Relaxed surfaces of ZnSnO3 (R-3)

Miller indices refer to the conventional cell with roughly a = 5.3 Å, c = 14.1 Å. A slab's termination, or an adsorbate's site, needn't be the most stable one. Unless it was free, the lattice is the bulk crystal's, which may come from another functional.

A (11-23) slab (30 O, 10 Sn and 10 Zn atoms), relaxed in r2SCAN+rVV10:
50
Lattice="5.5718 0 0 2.5102 8.8101 0 0 0 25.3467" pbc="T T F"
O 4.823 6.444 7.672
Zn 6.668 6.09 7.758
O 3.195 0.652 7.91
O 4.018 3.263 7.924
O 0.632 1.248 7.991
Sn 2.23 2.463 8.081
Sn 4.166 8.249 8.238
O 1.29 4.28 8.333
O 2.273 7.439 8.303
Zn 4.339 4.884 8.878
Zn 4.742 1.773 9.219
O 2.355 2.497 10.118
O 3.14 5.541 10.304
Sn 7.662 7.381 10.344
O 4.017 8.202 10.268
O 6.061 6.123 10.398
O 5.21 3.419 10.479
Sn 1.52 4.3 10.475
O 4.344 0.388 10.708
Zn 2.2 0.965 11.35
Zn 4.611 6.625 11.716
O 2.449 7.286 12.386
Sn 5.043 3.291 12.502
O 1.371 4.218 12.516
O 0.669 1.554 12.573
Sn 4.693 0.285 12.845
O 3.495 2.022 12.774
O 5.303 8.168 12.83
O 4.226 5.1 12.961
Zn 2.063 5.761 13.631
Zn 1.964 2.611 13.997
O 5.392 3.188 14.638
O 4.526 0.157 14.868
O 6.186 6.263 14.949
Sn 5.155 8.086 14.872
Sn 4.585 5.005 15.003
O 3.534 6.845 15.043
O 2.657 4.184 15.078
O 1.809 1.079 15.229
Zn 4.994 1.803 16.127
Zn 2.336 7.502 16.468
O 4.402 4.947 17.044
O 5.384 8.106 17.014
Sn 2.509 4.138 17.109
Sn 1.935 1.113 17.265
O 0.146 0.313 17.423
O 3.532 2.328 17.356
O 0.97 2.924 17.437
Zn 5.578 6.296 17.589
O 1.852 5.942 17.675

A (10-17) slab (36 O, 12 Sn and 12 Zn atoms), relaxed in r2SCAN+rVV10:
60
Lattice="5.2889 0 0 -2.6445 11.6595 0 0 0 26.1143" pbc="T T F"
O -0.97 9.077 7.215
O 1.91 10.357 7.68
Zn 0.094 0.343 8.14
O 1.989 0.385 8.27
Sn 2.826 8.558 8.397
Sn 0.094 10.153 8.495
O 3.396 6.641 8.654
O 4.467 1.856 8.878
O 0.977 8.325 9.177
O 1.937 3.225 9.498
Zn -0.131 6.755 9.5
Zn 2.749 5.003 9.58
Sn 2.782 1.325 9.948
O -1.475 9.63 9.878
O -0.639 4.754 10.209
O 0.9 11.061 10.288
Sn 0.145 2.863 10.37
O 1.01 1.056 10.933
O 1.604 6.044 10.865
Zn 2.747 10.924 11.061
O -0.779 7.281 11.429
Zn 0.013 9.196 11.354
O 3.783 2.267 11.541
Sn 0.029 5.428 12.127
O 1.865 8.942 12.058
O 0.796 3.558 12.272
Sn 2.66 7.071 12.262
O -1.077 10.334 12.587
Zn 2.709 3.343 12.873
O 3.473 5.225 12.941
Zn -0.065 1.791 13.242
O 1.816 11.57 13.173
O 1.077 6.46 13.528
O 1.848 1.576 13.842
Sn 2.629 9.723 13.852
Sn -0.029 11.366 13.988
O 3.424 7.852 14.056
O 4.151 2.868 14.574
O 0.779 9.513 14.685
Zn -0.013 7.598 14.76
Zn 2.542 5.87 15.054
O 1.635 4.079 15.181
O -1.604 10.75 15.249
Sn 2.499 2.272 15.745
O -0.9 5.733 15.826
O 3.283 0.38 15.905
Sn -0.138 3.81 16.166
O 1.475 7.164 16.237
Zn 5.184 0.132 16.534
O 0.708 1.909 16.617
Zn 0.131 10.039 16.615
O -0.977 8.469 16.937
O 3.466 3.279 17.236
O 1.893 10.153 17.46
Sn -0.094 6.641 17.619
Sn 2.463 8.237 17.718
O 0.656 4.749 17.844
Zn 2.55 4.791 17.975
O 3.379 6.437 18.435
O 0.97 7.717 18.9

A (10-14) slab (24 O, 8 Sn and 8 Zn atoms), relaxed in r2SCAN+rVV10:
40
Lattice="5.2889 0 0 0 7.6823 0 0 0 25.3205" pbc="T T F"
O 1.734 5.914 7.12
O 0.833 3.114 7.976
O 4.661 7.107 8.016
Sn 0.273 5.067 8.136
Zn 0.176 1.202 8.444
Sn 2.832 6.589 8.633
Zn 2.591 3.028 8.806
O 3.7 4.652 8.752
O 2.056 0.8 8.974
O 1.25 5.674 9.846
O 4.288 1.964 9.901
O 3.515 6.825 10.689
O 1.916 3.002 10.799
Sn 2.731 1.004 10.954
Zn 2.656 4.875 11.24
Zn 0.109 6.516 11.283
Sn 0.061 2.565 11.542
O 0.893 0.638 11.715
O 4.531 4.424 11.812
O 3.755 1.644 12.599
O 1.534 5.638 12.722
O 0.758 2.858 13.508
O 4.396 6.645 13.605
Sn 5.228 4.717 13.779
Zn 5.18 0.767 14.037
Zn 2.633 2.407 14.081
Sn 2.558 6.278 14.367
O 3.373 4.281 14.522
O 1.774 0.457 14.631
O 1 5.318 15.419
O 4.039 1.608 15.475
O 3.233 6.482 16.347
Zn 2.698 4.254 16.515
O 1.589 2.63 16.569
Sn 2.457 0.694 16.688
Zn 5.113 6.081 16.876
Sn 5.016 2.216 17.185
O 0.628 0.176 17.304
O 4.456 4.169 17.345
O 3.555 1.368 18.2

A (22-43) slab (54 O, 18 Sn and 18 Zn atoms), relaxed in r2SCAN+rVV10:
90
Lattice="9.1607 0 0 1.5268 9.689 0 0 0 25.8468" pbc="T T F"
O 7.611 1.432 7.07
O 4.494 1.547 7.421
O 1.783 1.638 7.473
Sn 3.064 0.143 7.81
Sn 6.155 0.477 7.89
Zn 1.437 7.693 8.024
O 6.225 8.665 7.997
Zn 9.141 1.563 8.153
O 1.695 5.867 8.419
O 3.137 8.527 8.399
O 8.97 8.539 8.378
O 7.696 5.832 8.586
O 4.995 5.993 8.641
Zn 3.064 2.713 8.693
Sn 6.219 4.512 9.116
Sn 9.305 4.888 9.229
O 7.848 3.303 9.383
Zn 6.205 7.379 9.525
O 1.419 3.334 9.605
Zn 3.332 6.143 9.582
O 4.649 3.318 9.702
O 3.057 0.74 9.8
O 6.276 0.773 9.927
O 9.058 0.681 9.982
Sn 9.107 8.89 10.375
Sn 3.059 9.233 10.443
O 1.611 7.749 10.717
O 4.43 7.701 10.793
Zn 4.623 1.107 10.979
Zn 7.667 2.115 11.016
O 7.588 7.711 11.012
O 6.179 5.106 11.075
O 9.38 5.19 11.233
O 2.975 5.127 11.268
Sn 1.558 3.586 11.621
Sn 4.617 4.019 11.726
O 3.207 2.483 12.04
O 5.953 2.439 12.105
Zn 7.673 5.628 12.228
O 9.173 2.45 12.281
Zn 1.543 6.517 12.324
O 9.124 9.632 12.312
O 3.21 9.563 12.464
O 5.967 9.564 12.536
Sn 4.597 7.999 12.807
Sn 7.617 8.492 13.039
O 6.247 6.927 13.311
O 9.005 6.928 13.383
Zn 9.145 0.285 13.523
O 3.09 6.859 13.535
Zn 3.014 1.174 13.619
O 1.515 4.352 13.565
O 4.734 4.363 13.742
O 7.48 4.319 13.807
Sn 6.071 2.783 14.121
Sn 9.13 3.215 14.226
O 1.308 1.612 14.614
O 7.712 1.675 14.579
O 4.508 1.696 14.772
Zn 3.021 4.687 14.831
O 4.626 8.78 14.835
Zn 6.065 5.695 14.867
O 1.443 8.742 15.13
O 7.785 8.79 15.054
Sn 9.156 7.257 15.404
Sn 3.108 7.601 15.472
O 4.412 6.029 15.92
O 1.629 6.121 15.865
O 7.631 6.062 16.047
O 6.039 3.484 16.145
O 9.268 3.468 16.242
Zn 7.355 0.659 16.265
Zn 6.009 9.112 16.322
O 2.839 3.499 16.464
Sn 1.382 1.914 16.618
Sn 4.468 2.29 16.73
O 5.693 0.809 17.205
Zn 7.624 4.089 17.154
O 2.992 0.97 17.261
O 8.993 0.934 17.428
O 9.077 7.964 17.448
O 3.244 7.952 17.469
Zn 1.547 5.239 17.693
O 5.99 7.826 17.85
Zn 1.616 8.798 17.822
Sn 4.533 6.324 17.956
Sn 7.624 6.659 18.037
O 8.905 5.164 18.374
O 6.194 5.255 18.426
O 3.077 5.37 18.776

A (10-11) slab (18 O, 6 Sn and 6 Zn atoms), relaxed in r2SCAN+rVV10:
30
Lattice="5.2889 0 0 -2.6445 4.9043 0 0 0 26.8683" pbc="T T F"
O 3.626 2.273 7.212
Zn 0.019 1.707 7.833
O 1.453 0.314 8.002
Sn 2.891 3.627 8.373
O 0.958 3.26 8.561
O 4.584 0.648 9.44
Sn 0.084 4.837 9.608
O -1.428 3.407 10.134
Zn 0.012 1.908 10.828
O 1.937 1.265 10.972
O 0.814 3.847 11.413
Zn 2.678 3.202 11.79
O 4.244 1.632 12.465
Sn 2.65 0.291 12.719
O -1.793 4.373 13.17
O 1.793 1.957 13.698
Sn -0.006 1.135 14.149
O 1.045 4.698 14.403
Zn 2.611 3.128 15.078
O -0.814 2.483 15.456
O 0.707 0.161 15.897
Zn -0.012 4.422 16.041
O 1.428 2.923 16.734
Sn -0.084 1.493 17.26
O 3.35 0.778 17.428
O -0.958 3.07 18.307
Sn 2.398 2.703 18.496
O 1.192 1.112 18.866
Zn -0.019 4.623 19.035
O 1.663 4.057 19.657

A (12-35) slab (42 O, 14 Sn and 14 Zn atoms), relaxed in r2SCAN+rVV10:
70
Lattice="5.5718 0 0 2.5102 13.7662 0 0 0 24.2189" pbc="T T F"
O 3.311 1.315 7.04
Sn 1.504 0.644 7.403
O 0.47 2.392 7.461
O 5.058 12.587 7.605
O 2.486 13.118 7.584
O 4.228 9.58 7.874
Zn 4.059 2.804 7.95
Zn 6.071 9.269 8.031
Sn 3.555 11.442 8.167
O 7.253 10.654 8.403
Zn 6.499 13.736 8.632
O 3.479 6.525 8.67
O 2.653 3.916 8.87
Sn 1.687 5.761 8.889
O 6.322 7.578 8.886
O 5.615 4.618 9.075
Zn 3.785 8.288 9.339
O 1.85 0.948 9.419
Sn 1.015 2.794 9.435
O 4.678 1.887 9.687
O 3.445 11.724 10.194
Zn 4.207 5.369 10.256
Sn 7.101 10.919 10.432
O 6.254 12.745 10.454
O 5.501 9.686 10.634
O 2.599 9.116 10.659
O 1.813 6.06 10.908
Zn 4.133 13.491 10.942
Sn 6.569 7.916 11.004
O 4.688 7.08 11.192
O 0.868 3.077 11.465
Sn 4.527 2.182 11.665
O 3.737 4.073 11.74
Zn 4.086 10.469 11.859
O 0.114 0.47 12.063
O 2.948 1.004 12.156
Zn 1.486 4.771 12.36
O 7.406 11.167 12.479
Sn 6.617 13.058 12.553
O 4.704 12.162 12.754
O 6.455 8.159 13.027
Sn 4.575 7.324 13.215
Zn 1.439 1.749 13.277
O 3.759 9.18 13.31
O 5.643 5.554 13.585
O 2.973 6.124 13.56
O 4.89 2.495 13.765
Sn 4.042 4.321 13.787
O 2.127 3.516 14.025
Zn 6.936 9.871 13.963
O 6.466 13.353 14.532
O 1.212 0.526 14.8
Sn 4.557 12.446 14.784
Zn 1.787 6.952 14.88
O 5.528 10.622 15.144
O 4.822 7.662 15.333
Sn 3.885 9.479 15.33
O 2.919 11.324 15.349
O 2.092 8.715 15.549
Zn 4.644 1.504 15.587
O 3.891 4.586 15.816
Sn 2.017 3.798 16.052
Zn 5.073 5.971 16.188
O 1.343 5.66 16.345
Zn 7.084 12.436 16.269
O 3.085 2.121 16.635
O 0.514 2.653 16.614
Sn 1.558 0.829 16.816
O 5.102 12.848 16.758
O 5.322 0.158 17.179

A (2-1-13) slab (30 O, 10 Sn and 10 Zn atoms), relaxed in r2SCAN+rVV10:
50
Lattice="5.5718 0 0 2.5102 8.8101 0 0 0 26.4294" pbc="T T F"
O 1.532 0.941 7.048
O 1.584 4.166 7.347
O 5.999 6.862 7.412
Zn 4.88 8.249 7.634
Sn 1.386 2.465 8.208
Sn 6.945 5.712 8.64
O 3.316 5.381 9.373
O 2.884 2.181 9.588
O 5.656 1.708 9.668
O 4.554 8.361 9.716
Zn 4.149 0.411 9.824
O 6.074 4.369 9.861
Zn 4.192 3.69 9.992
O 7.254 7.383 9.969
Sn 3.535 6.895 10.704
Sn 1.569 1.141 10.985
O 3.473 0.618 11.791
Zn 6.517 4.464 11.778
O 5.091 6.308 11.916
O 4.414 3.617 12.003
O 3.142 8.512 12.081
O 2.378 5.829 12.175
O 1.664 2.652 12.323
Zn 6.616 7.556 12.354
Sn 3.561 2.158 13.133
Sn 3.97 5.221 13.297
O 5.867 4.728 14.106
Zn 3.424 8.634 14.076
O 5.152 1.551 14.255
O 6.899 7.677 14.348
O 3.117 3.763 14.427
O 2.439 1.071 14.514
O 4.057 6.762 14.638
Zn 1.013 2.916 14.651
Sn 5.962 6.238 15.444
Sn 3.996 0.484 15.726
Zn 3.339 3.69 16.438
O 2.787 8.807 16.46
O 1.457 3.01 16.568
Zn 3.381 6.969 16.606
O 5.487 7.829 16.714
O 4.647 5.198 16.842
O 1.874 5.671 16.762
O 4.214 1.998 17.056
Sn 0.586 1.668 17.789
Sn 6.144 4.915 18.222
Zn 5.161 7.94 18.795
O 1.532 0.518 19.017
O 5.946 3.214 19.082
O 5.998 6.439 19.381

A (12-32) slab (42 O, 14 Sn and 14 Zn atoms), relaxed in r2SCAN+rVV10:
70
Lattice="7.6823 0 0 3.2413 8.7456 0 0 0 26.451" pbc="T T F"
O 4.689 0.567 7.307
O 1.853 3.813 7.631
O 6.823 2.158 7.806
Sn 6.59 0.118 7.864
O 0.996 0.267 7.923
Zn 6.253 8.639 8.056
O 9.476 6.934 8.275
Zn 2.741 5.197 8.438
Sn 1.038 2.301 8.48
Zn 4.837 2.078 8.676
O 4.431 5.945 8.817
O 2.953 1.586 9.196
O 6.656 7.243 9.329
Sn 6.119 5.247 9.595
O 5.906 0.381 9.812
O 5.448 3.39 9.965
Sn 8.514 7.188 10.134
O 8.026 5.129 10.165
Zn 4.326 7.235 10.401
O 8.307 2.209 10.476
O 2.589 6.692 11.002
O 2.797 3.734 11.142
Sn 2.538 1.692 11.189
Zn 6.587 1.519 11.285
O 5.373 5.661 11.475
O 5.137 8.545 11.589
Zn 8.494 4.014 11.793
Sn 4.639 3.79 11.914
O 4.44 1.677 11.96
O 7.925 7.438 12.153
O 6.625 3.262 12.514
O 6.89 0.252 12.808
Zn 6.246 6.696 12.946
Sn 9.807 6.929 12.944
O 1.755 2.08 13.093
O 9.168 5.067 13.358
Sn 1.117 0.217 13.507
Zn 4.677 0.451 13.505
O 4.034 6.894 13.643
O 4.299 3.884 13.936
O 6.24 8.454 14.298
Sn 6.285 3.356 14.537
O 6.484 5.47 14.491
Zn 2.43 3.132 14.658
O 9.027 7.346 14.862
O 5.551 1.486 14.976
Zn 4.336 5.628 15.166
O 8.127 3.412 15.309
Sn 8.385 5.454 15.262
O 0.652 0.454 15.449
O 2.617 4.937 15.975
Zn 9.839 8.657 16.05
O 2.897 2.017 16.286
Sn 5.651 8.704 16.317
O 5.475 3.756 16.486
O 5.018 6.765 16.639
Sn 4.805 1.9 16.856
O 7.509 8.649 17.122
O 7.971 5.561 17.255
O 6.492 1.201 17.634
Zn 6.087 5.068 17.775
Zn 8.182 1.949 18.013
Sn 2.204 4.845 17.971
O 1.448 0.212 18.176
Zn 7.912 7.253 18.395
O 9.928 6.879 18.528
O 4.101 4.988 18.645
Sn 4.334 7.028 18.587
O 1.388 3.333 18.82
O 6.234 6.579 19.144

A (11-29) slab (48 O, 16 Sn and 16 Zn atoms), relaxed in r2SCAN+rVV10:
80
Lattice="9.1607 0 0 -1.5268 9.2011 0 0 0 26.9178" pbc="T T F"
O 4.614 6.078 8.146
O 1.601 5.61 8.174
O 7.421 6.055 8.25
Zn 0.005 6.807 8.235
Sn 2.915 7.063 8.749
O 1.246 8.187 8.842
Zn 4.491 4.317 8.921
Sn 6.035 7.377 9.115
O 7.504 8.722 9.232
O -0.062 3.434 9.444
O 4.291 8.392 9.396
O 2.933 3.404 9.512
O 6.055 3.46 9.575
Zn -0.1 1.476 9.852
Sn 7.57 4.733 9.864
Sn 1.456 4.719 10.065
O -0.098 6.033 10.505
Zn -0.013 8.199 10.463
O 2.916 6.145 10.568
O 6.191 6.143 10.714
O 7.472 1.226 10.928
O 4.598 1.293 10.903
O 1.521 1.025 11.023
Sn 3.005 2.41 11.292
Zn 3.176 8.628 11.265
Sn 6.069 2.597 11.515
Zn 4.49 5.721 11.77
O 1.583 3.779 11.896
O 7.522 4.033 11.851
O 4.439 3.749 12.052
O 1.388 8.202 12.184
O 4.648 7.942 12.334
O 7.777 8.191 12.257
Zn 7.56 6.176 12.521
Sn 7.642 0.147 12.599
Zn -0.069 3.504 12.971
Sn 1.525 0.387 13.079
O 6.261 1.55 13.295
O 2.995 1.752 13.327
O -0.125 1.516 13.417
O 3.179 5.889 13.501
O 0.058 5.653 13.591
O 5.953 5.854 13.623
Sn 1.529 7.017 13.838
Zn 3.122 3.901 13.947
Sn 4.572 7.258 14.319
Zn 4.655 1.229 14.396
O 6.04 8.664 14.583
O 0.139 8.404 14.734
O 2.911 8.414 14.661
O 7.776 3.656 14.866
O 1.47 3.625 15.022
Zn 7.724 1.683 15.147
O 4.693 3.372 15.067
Sn 6.145 4.807 15.403
Sn 0.049 4.994 15.625
Zn 7.511 7.977 15.653
O 1.532 6.379 15.894
O 7.616 6.111 16.015
O 4.743 6.179 15.99
O 6.024 1.261 16.204
O 0.138 1.259 16.35
O 3.151 1.372 16.413
Zn 1.54 8.407 16.455
Sn 1.597 2.685 16.853
Sn 4.644 2.671 17.054
Zn 3.154 5.928 17.065
O 6.159 3.945 17.343
O 0.121 4 17.406
O 3.116 3.971 17.474
O 6.396 8.213 17.522
O 3.183 7.883 17.686
Sn 6.18 0.028 17.803
Zn 7.723 3.087 17.997
O 0.281 8.418 18.076
Sn 0.139 0.341 18.169
Zn 3.049 0.597 18.682
O 4.793 1.349 18.668
O 1.453 1.795 18.743
O 7.6 1.326 18.771
